Relaxed crystal structures

Y3SnC (Pm-3m), relaxed in r2SCAN:
{"group": "Pm-3m", "cell": {"a": 4.887}, "sites": [["Y", "3c", 0, 0.5, 0.5], ["Sn", "1a", 0, 0, 0], ["C", "1b", 0.5, 0.5, 0.5]]}

YB2C2 (Pmmm), relaxed in r2SCAN:
{"group": "Pmmm", "cell": {"a": 3.819, "b": 3.768, "c": 3.594}, "sites": [["Y", "1a", 0, 0, 0], ["B", "2l", 0.2144, 0.5, 0.5], ["C", "2p", 0.5, 0.1887, 0.5]]}

Ca3CCl (Pm-3m), relaxed in r2SCAN:
{"group": "Pm-3m", "cell": {"a": 5.069}, "sites": [["Ca", "3c", 0, 0.5, 0.5], ["Cl", "1a", 0, 0, 0], ["C", "1b", 0.5, 0.5, 0.5]]}

Ca3CCl (P3m1), relaxed in r2SCAN:
{"group": "P3m1", "cell": {"a": 3.8, "c": 10.161}, "sites": [["Ca", "1a", 0, 0, 0], ["C", "1b", "1/3", "2/3", 0.132], ["Ca", "1c", "2/3", "1/3", 0.259], ["Cl", "1a", 0, 0, 0.4749], ["Ca", "1b", "1/3", "2/3", 0.6674]]}

ScTiB2C (R3m), relaxed in r2SCAN:
{"group": "R3m", "cell": {"a": 3.117, "c": 18.131}, "sites": [["Sc", "3a", 0, 0, 0.1], ["Ti", "3a", 0, 0, 0.9049], ["B", "3a", 0, 0, 0.3307], ["B", "3a", 0, 0, 0.6662], ["C", "3a", 0, 0, 0.5096]]}

ScAl2C2 (P-3m1), relaxed in r2SCAN:
{"group": "P-3m1", "cell": {"a": 3.4, "c": 5.81}, "sites": [["Sc", "1a", 0, 0, 0], ["Al", "2d", "1/3", "2/3", 0.6464], ["C", "2d", "1/3", "2/3", 0.2753]]}

YAl2C2 (P-3m1), relaxed in r2SCAN:
{"group": "P-3m1", "cell": {"a": 3.467, "c": 6.137}, "sites": [["Y", "1a", 0, 0, 0], ["Al", "2d", "1/3", "2/3", 0.6371], ["C", "2d", "1/3", "2/3", 0.2899]]}

ScZrB2C (R3m), relaxed in r2SCAN:
{"group": "R3m", "cell": {"a": 3.227, "c": 18.896}, "sites": [["Sc", "3a", 0, 0, 0.094], ["Zr", "3a", 0, 0, 0.8996], ["B", "3a", 0, 0, 0.3299], ["B", "3a", 0, 0, 0.6655], ["C", "3a", 0, 0, 0.4987]]}
